Relaxed structures from a DFT study of the aqueous equilibrium [Ga(NO3)(H2O)5]²⁺ + NO3⁻ ⇌ [Ga(NO3)2(H2O)4]⁺ + H2O; ligand, in any protonation state: nitrate

They can include metastable forms and fragments. Learned potentials proposed many of the starting structures.

A dissolved species (1 Ga, 8 H, 2 N and 10 O atoms, charge +1, singlet), relaxed in B3LYP-D4 in a continuum of water:
21
pbc="F F F"
Ga -0.075 -0.215 -0.01
O 1.694 0.695 0.222
N 2.819 0.396 -0.355
O 2.909 -0.646 -1.017
O 3.746 1.176 -0.208
O -2.06 3.261 0.799
N -1.914 2.06 0.639
O -0.775 1.657 0.165
O -2.797 1.233 0.904
O -0.073 0.05 -2.005
O 0.705 -2.021 -0.331
O -1.87 -1.064 -0.056
O -0.076 -0.504 1.98
H -2.152 -1.392 -0.928
H 0.503 0.087 2.494
H 0.703 -2.618 0.439
H -0.141 0.977 -2.296
H 0.682 -0.337 -2.486
H 1.642 -1.905 -0.613
H -2.527 -0.386 0.239
H -0.942 -0.503 2.426

A dissolved species (1 Ga, 8 H, 2 N and 10 O atoms, charge +1, singlet), relaxed in B3LYP-D4 in a continuum of water:
21
pbc="F F F"
Ga -0.051 -0.123 -0.019
O 1.698 0.821 -0.239
N 2.899 0.354 -0.081
O 3.081 -0.869 -0.025
O 3.808 1.164 -0.006
O -2.79 1.553 0.095
N -1.822 2.237 0.449
O -0.658 1.681 0.595
O -1.903 3.432 0.685
O -0.438 0.379 -1.93
O 0.686 -1.893 -0.539
O -1.861 -0.937 0.141
O 0.377 -0.498 1.914
H -2.102 -1.583 -0.547
H -0.096 0.051 2.565
H 1.664 -1.851 -0.391
H 0.336 0.627 -2.468
H -0.948 -0.266 -2.451
H 0.346 -2.663 -0.048
H -2.512 -0.194 0.094
H 0.284 -1.422 2.206

A dissolved species (1 Ga, 8 H, 2 N and 10 O atoms, charge +1, singlet), relaxed in B3LYP-D4 in a continuum of water:
21
pbc="F F F"
Ga -0.095 0.079 -0.084
O -2.825 -2.546 1.408
N -2.018 -1.631 1.441
O -1.64 -1.13 0.305
O -1.566 -1.169 2.497
O 1.339 1.423 -0.479
N 2.282 1.388 -1.369
O 2.281 0.502 -2.234
O 3.139 2.255 -1.31
O 0.023 -0.83 -1.843
O -0.145 0.938 1.711
O 1.273 -1.253 0.557
O -1.448 1.38 -0.807
H -0.727 -0.675 -2.445
H 0.839 -0.486 -2.287
H 0.717 1.167 2.103
H -0.598 0.304 2.32
H 1.151 -2.169 0.248
H 1.405 -1.3 1.521
H -1.119 2.283 -0.965
H -2.268 1.469 -0.289

A dissolved species (1 Ga, 8 H, 2 N and 10 O atoms, charge +1, singlet), relaxed in B3LYP-D4 in a continuum of water:
21
pbc="F F F"
Ga -0.126 0.035 -0.055
O -1.717 -0.982 2.567
N -2.051 -1.605 1.551
O -1.594 -1.242 0.392
O -2.81 -2.56 1.577
O 1.244 1.416 -0.543
N 2.216 1.344 -1.399
O 2.278 0.387 -2.181
O 3.036 2.249 -1.391
O 0.049 -0.995 -1.745
O -0.245 1.03 1.661
O 1.252 -1.187 0.76
O -1.537 1.201 -0.89
H -0.699 -0.916 -2.364
H 0.856 -0.656 -2.207
H 0.603 1.273 2.075
H -0.737 0.453 2.297
H 1.996 -0.752 1.213
H 1.638 -1.865 0.177
H -2.383 1.254 -0.41
H -1.268 2.117 -1.085

A dissolved species (1 Ga, 8 H, 2 N and 10 O atoms, charge +1, singlet), relaxed in B3LYP-D4 in a continuum of water:
21
pbc="F F F"
Ga -0.025 0.104 0.209
O -2.186 -1.905 -1.042
N -2.213 -1.93 0.195
O -1.324 -1.27 0.872
O -3.042 -2.563 0.829
O 1.241 1.594 -0.189
N 2.426 1.51 -0.72
O 2.941 2.55 -1.101
O 2.976 0.407 -0.811
O 0.028 -0.562 -1.67
O -0.185 0.843 2.066
O 1.444 -1.103 0.815
O -1.548 1.274 -0.389
H 0.839 -1.042 -1.916
H -0.733 -1.185 -1.768
H 0.176 1.736 2.214
H -1.071 0.827 2.471
H 2.249 -0.891 0.289
H 1.266 -2.055 0.714
H -1.472 1.661 -1.28
H -1.789 2.001 0.212

A dissolved species (1 Ga, 8 H, 2 N and 10 O atoms, charge +1, singlet), relaxed in B3LYP-D4 in a continuum of water:
21
pbc="F F F"
Ga 0.088 -0.122 -0.081
O 1.265 1.161 -1.062
N 1.496 2.411 -0.794
O 1.105 2.893 0.275
O 2.107 3.056 -1.632
O -0.894 -1.652 0.736
N -2.065 -1.642 1.303
O -2.773 -0.632 1.23
O -2.408 -2.659 1.885
O -1.512 0.989 -0.499
O -0.078 -1.048 -1.861
O 1.749 -1.165 0.387
O 0.163 0.813 1.676
H 1.665 -2.135 0.422
H -0.372 -1.976 -1.819
H -1.772 0.997 -1.437
H 0.727 0.385 2.344
H 0.533 1.713 1.507
H 2.536 -0.974 -0.155
H 0.707 -1.031 -2.439
H -2.268 0.619 0.016

A dissolved species (1 Ga, 8 H, 2 N and 10 O atoms, charge +1, singlet), relaxed in B3LYP-D4 in a continuum of water:
21
pbc="F F F"
Ga 0.088 -0.128 0.01
O 1.332 0.91 -1.172
N 1.627 2.174 -1.121
O 1.237 2.857 -0.166
O 2.292 2.629 -2.038
O -0.931 -1.409 1.153
N -2.209 -1.639 1.185
O -2.978 -0.935 0.52
O -2.591 -2.56 1.891
O -1.459 0.962 -0.606
O -0.269 -1.319 -1.568
O 1.677 -1.216 0.576
O 0.305 1.066 1.596
H 1.535 -2.167 0.731
H 0.166 -2.19 -1.556
H -1.483 1.882 -0.287
H 0.886 0.728 2.301
H 0.692 1.915 1.275
H 2.463 -1.138 0.006
H -0.101 -0.934 -2.447
H -2.277 0.512 -0.284

A dissolved species (1 Ga, 8 H, 2 N and 10 O atoms, charge +1, singlet), relaxed in B3LYP-D4 in a continuum of water:
21
pbc="F F F"
Ga 0.137 -0.001 0.183
O 1.408 1.245 -0.731
N 1.407 1.603 -1.981
O 0.61 1.075 -2.765
O 2.209 2.46 -2.316
O -0.849 -1.345 1.292
N -2.108 -1.412 1.591
O -2.887 -0.538 1.186
O -2.471 -2.356 2.275
O -1.423 1.151 -0.24
O -0.236 -1.126 -1.435
O 1.735 -1.095 0.709
O 0.376 1.108 1.838
H 2.5 -1.041 0.107
H 0.253 -1.966 -1.486
H -1.61 1.272 -1.188
H 1.089 0.829 2.44
H 0.489 2.065 1.696
H 1.586 -2.04 0.891
H -0.005 -0.602 -2.235
H -2.211 0.714 0.169

A dissolved species (1 Ga, 8 H, 2 N and 10 O atoms, charge +1, singlet), relaxed in B3LYP-D4 in a continuum of water:
21
pbc="F F F"
Ga 0.075 -0.142 0.189
O 0.591 1.641 0.94
N -0.19 2.571 1.397
O -1.365 2.3 1.681
O 0.287 3.686 1.536
O 1.709 0.049 -0.939
N 1.804 -0.094 -2.228
O 0.783 -0.048 -2.924
O 2.922 -0.255 -2.691
O -1.102 0.714 -1.175
O -1.42 -0.357 1.481
O 1.316 -0.985 1.515
O -0.282 -1.968 -0.599
H -0.701 0.551 -2.062
H -2.026 0.408 -1.202
H -2.19 -0.86 1.162
H -1.729 0.549 1.73
H 0.899 -1.479 2.244
H 2.025 -1.548 1.157
H -0.395 -2.703 0.03
H -1.011 -2.031 -1.241

A dissolved species with 12 outer waters (1 Ga, 32 H, 2 N and 22 O atoms, charge +1, singlet), relaxed in B3LYP-D4 in a continuum of water:
57
pbc="F F F"
Ga -0.127 -0.138 -0.508
O -3.345 -2.651 -0.059
N -2.191 -2.334 -0.348
O -1.793 -1.167 0.017
O -1.425 -3.091 -0.953
O 1.553 0.963 -0.858
N 1.744 1.848 -1.767
O 1.054 1.84 -2.798
O 2.636 2.675 -1.588
O -0.581 -0.333 -2.44
O 0.246 -0.027 1.427
O 0.98 -1.782 -0.611
O -1.143 1.542 -0.441
H -1.579 -0.324 -2.638
H -0.178 0.43 -2.905
H 0.903 0.664 1.754
H 0.459 -0.91 1.874
H 1.773 -1.754 -1.238
H 0.397 -2.523 -0.875
H -0.892 2.199 0.28
H -2.142 1.485 -0.506
O 4.076 1.929 0.823
H 3.687 2.305 0.01
H 4.266 0.99 0.576
O -3.759 1.28 -0.719
H -4.312 2.072 -0.793
H -4.119 0.747 0.045
O 4.527 -0.69 0.109
H 4.064 -0.973 -0.712
H 5.463 -0.881 -0.052
O -2.02 -2.446 3.342
H -2.182 -1.476 3.274
H -2.223 -2.676 4.261
O -4.485 -0.292 1.334
H -3.723 -0.072 1.917
H -4.232 -1.146 0.933
O 3.098 -1.623 -2.106
H 2.928 -1.102 -2.937
H 3.438 -2.483 -2.399
O 1.835 1.872 2.277
H 2.708 1.9 1.786
H 2.05 1.867 3.222
O -3.145 -0.367 -2.809
H -3.451 -0.015 -3.659
H -3.483 0.26 -2.122
O 0.59 -2.331 2.595
H 1.174 -2.313 3.368
H -0.326 -2.463 2.955
O -0.352 3.281 1.354
H -0.971 3.383 2.093
H 0.456 2.875 1.746
O -2.207 0.274 2.832
H -1.365 0.328 2.331
H -2.138 0.923 3.547
O 2.522 -0.235 -4.356
H 3.295 0.162 -4.788
H 1.967 0.522 -4.097
